Relaxed structures: Pn-3m SiC2N4(110) on F-43m YNiBi(110)

1 cell of SiC2N4(110) on 2 of YNiBi(110), with [001] along [001]; the film is strained by −3.2% and −3.2% in the plane and +4.6% along its normal. The learned potential PET-MAD placed the film on the substrate, for up to three pairs of terminations. DFT then relaxed up to 6 Å on each side of the interface, with the rest of the substrate held and the rest of the film rigid, and the same atoms of each slab alone.

The interface (20 Bi, 16 C, 32 N, 20 Ni, 8 Si and 20 Y atoms), relaxed in r2SCAN+rVV10:
116
Lattice="0 6.4275 0 -9.0898 0 0 0 0 57.6" pbc="T T F"
Bi -6.817 0.04 6.982
Bi -2.272 0.04 6.982
Y -6.82 3.206 7.153
Y -2.275 3.206 7.153
Ni -4.548 1.529 7.307
Ni -0.004 1.529 7.307
Bi -4.548 3.231 9.39
Bi -0.003 3.231 9.39
Ni -6.818 4.821 9.36
Ni -2.273 4.821 9.36
Y -4.546 6.426 9.37
Y -0.001 6.426 9.37
Bi -6.817 0 11.667
Bi -2.272 0 11.667
Ni -4.545 1.607 11.667
Ni 0 1.607 11.667
Y -6.817 3.214 11.667
Y -2.272 3.214 11.667
Y -4.545 0 13.94
Y 0 0 13.94
Bi -4.545 3.214 13.94
Bi 0 3.214 13.94
Ni -6.817 4.821 13.94
Ni -2.272 4.821 13.94
Bi -6.817 0 16.212
Bi -2.272 0 16.212
Ni -4.545 1.607 16.212
Ni 0 1.607 16.212
Y -6.817 3.214 16.212
Y -2.272 3.214 16.212
Y -4.545 0 18.485
Y 0 0 18.485
Bi -4.545 3.214 18.485
Bi 0 3.214 18.485
Ni -6.817 4.821 18.485
Ni -2.272 4.821 18.485
Bi -6.817 0 20.757
Bi -2.272 0 20.757
Ni -4.545 1.607 20.757
Ni 0 1.607 20.757
Y -6.817 3.214 20.757
Y -2.272 3.214 20.757
Bi -4.548 3.211 23.03
Bi -0.002 3.211 23.032
Ni -6.821 4.825 23.025
Ni -2.275 4.827 23.007
Y -9.075 6.424 23.035
Y -4.566 6.423 23.035
Bi -2.276 6.411 25.233
Ni -4.547 1.578 25.325
Ni -0.01 1.58 25.329
Y -6.822 3.231 25.341
Y -2.279 3.19 25.324
Bi -6.828 0.037 25.354
Ni -6.825 4.765 27.405
Ni -2.286 4.775 27.419
Y -4.433 0.055 27.58
Y -0.143 0.064 27.605
Bi -4.542 3.278 27.672
Bi -0.02 3.287 27.67
N -2.265 6.359 28.76
C -2.455 6.419 29.97
N -2.717 0.103 31.148
N -0.38 5.849 32.405
Si -2.037 6.069 32.636
C -8.53 5.171 32.772
N -7.552 4.521 33.038
N -2.751 4.652 33.236
C -3.89 4.277 33.459
N -2.337 0.915 33.717
N -4.978 3.812 33.675
Si -6.559 3.986 34.34
N -7.077 2.38 34.677
C -2.377 1.148 34.899
C -6.952 1.424 35.402
N -6.849 0.395 36.032
N -2.458 1.375 36.081
Si -2.301 2.365 37.423
N -0.905 3.281 37.366
C -0.031 4.111 37.408
N -8.256 4.935 37.43
N -5.529 4.854 37.395
Si -6.873 5.87 37.413
N -3.633 3.398 37.5
C -4.58 4.122 37.456
N -6.904 0.436 38.766
N -2.19 1.364 38.767
C -6.876 0.92 39.868
C -2.28 0.897 39.872
N -2.377 0.452 40.983
N -6.845 1.368 40.985
Si -6.846 2.365 42.333
N -5.45 3.281 42.276
C -4.576 4.111 42.318
N -3.712 4.935 42.339
N -0.984 4.854 42.305
Si -2.328 5.87 42.323
N -8.178 3.398 42.41
C -0.035 4.122 42.366
N -2.359 0.436 43.676
N -6.735 1.364 43.677
C -2.792 1.282 44.385
C -7.084 0.91 44.733
N -3.308 2.119 45.142
N -7.456 0.449 45.786
Si -2.486 3.23 46.047
N -0.852 3.106 46.085
C -0.017 3.905 46.581
C -4.484 4.716 46.826
N -5.59 5.092 46.782
N -3.27 4.397 46.908
N -8.265 4.612 46.985
Si -7.111 5.907 47.129
N -7.139 0.22 48.549
C -6.608 0.735 49.576
N -6.148 1.207 50.561

The strained slab of Pn-3m SiC2N4(110) alone (16 C, 32 N and 8 Si atoms), relaxed in r2SCAN+rVV10:
56
Lattice="0 6.4275 0 -9.0898 0 0 0 0 34.56" pbc="T T F"
C -3.863 4.256 9.448
N -2.951 5.061 9.383
N -4.779 3.451 9.536
N -0.29 5.175 10.258
C -8.291 4.716 10.508
N -7.181 4.306 10.71
Si -1.888 5.463 10.681
Si -5.761 3.441 10.959
N -2.089 0.659 11.175
N -6.115 1.892 11.546
N -2.385 4.485 12.032
N -4.812 4.294 12.11
C -3.602 4.373 12.088
C -2.358 1.101 12.279
C -6.559 1.24 12.473
N -7.037 0.553 13.34
N -2.675 1.544 13.352
Si -2.533 2.497 14.746
N -1.137 3.413 14.688
C -0.263 4.243 14.731
N -5.761 4.986 14.718
Si -7.105 6.002 14.736
N -3.865 3.53 14.822
C -4.812 4.254 14.778
N -8.488 5.067 14.752
N -7.136 0.567 16.088
N -2.422 1.496 16.09
C -2.512 1.028 17.194
C -7.108 1.051 17.191
N -2.609 0.583 18.306
N -7.077 1.5 18.308
N -5.682 3.413 19.598
C -4.808 4.243 19.64
N -1.216 4.986 19.628
Si -2.56 6.002 19.646
Si -7.078 2.497 19.656
N -8.41 3.53 19.732
C -0.267 4.254 19.688
N -3.943 5.067 19.662
N -2.591 0.567 20.998
N -6.967 1.496 20.999
C -3.024 1.413 21.707
C -7.316 1.042 22.055
N -3.54 2.25 22.465
N -7.688 0.581 23.109
N -1.084 3.238 23.407
Si -2.718 3.361 23.37
C -0.249 4.037 23.903
C -4.716 4.847 24.149
N -5.822 5.224 24.104
N -3.502 4.529 24.23
N -8.497 4.744 24.308
Si -7.343 6.038 24.451
N -7.371 0.351 25.872
C -6.84 0.866 26.899
N -6.38 1.338 27.884
